Relaxed structures: PdSe2 on MoTe2

In the stack, the two sheets are strained by up to about 3% to share a cell.

The stack (Mo15Pd10Se20Te30), relaxed in r2SCAN+rVV10:
75
Lattice="12.7443 0 0 -0.4282 12.873 0 0 0 22.6121" pbc="T T F"
Te 7.355 0.281 6.999
Te 3.925 1.139 6.998
Te 0.503 2.001 6.998
Te 9.816 2.862 6.997
Te 6.39 3.724 6.999
Te 2.96 4.578 7
Te 12.278 5.435 7.007
Te 8.851 6.292 7.007
Te 5.425 7.154 7.01
Te 2 8.011 7.011
Te 11.317 8.869 7.014
Te 7.892 9.724 7.011
Te 4.461 10.582 7.011
Te 1.039 11.437 7.005
Te 10.351 12.295 7.001
Mo 0.003 0.003 8.786
Mo 9.325 0.87 8.784
Mo 5.89 1.725 8.779
Mo 2.472 2.58 8.789
Mo 11.777 3.426 8.789
Mo 8.356 4.29 8.796
Mo 4.918 5.152 8.793
Mo 1.503 6.01 8.797
Mo 10.811 6.871 8.801
Mo 7.393 7.727 8.803
Mo 3.962 8.589 8.806
Mo 0.54 9.445 8.806
Mo 9.854 10.306 8.808
Mo 6.426 11.155 8.799
Mo 3.001 12.02 8.801
Te 7.358 0.296 10.557
Te 3.942 1.15 10.584
Te 0.513 1.995 10.572
Te 9.819 2.856 10.599
Te 6.379 3.719 10.579
Te 2.955 4.572 10.596
Te 12.272 5.418 10.568
Te 8.847 6.28 10.593
Te 5.425 7.141 10.585
Te 2 8.004 10.602
Te 11.321 8.869 10.6
Te 7.888 9.726 10.606
Te 4.462 10.588 10.605
Te 1.029 11.454 10.592
Te 10.356 12.317 10.586
Se 2.59 0.569 14.084
Se 12.521 2.42 14.077
Se 7.622 3.144 14.089
Se 4.816 4.983 14.067
Se -0.108 5.741 14.101
Se 9.826 7.565 14.082
Se 4.897 8.304 14.077
Se 2.094 10.129 14.079
Se 9.9 10.857 14.093
Se 7.097 12.702 14.115
Pd 0.303 0.166 14.833
Pd 9.194 1.453 14.843
Pd 5.322 2.738 14.832
Pd 1.46 4.03 14.83
Pd 10.333 5.317 14.837
Pd 6.474 6.603 14.832
Pd 2.604 7.886 14.839
Pd 11.49 9.178 14.846
Pd 7.61 10.455 14.849
Pd 3.752 11.756 14.835
Se 5.816 0.506 15.645
Se 3.033 2.346 15.612
Se 10.835 3.081 15.643
Se 8.048 4.922 15.621
Se 3.112 5.647 15.617
Se 8.119 8.219 15.627
Se 5.321 10.071 15.626
Se 0.391 10.804 15.622
Se 10.339 12.64 15.613
Se 0.321 7.503 15.651
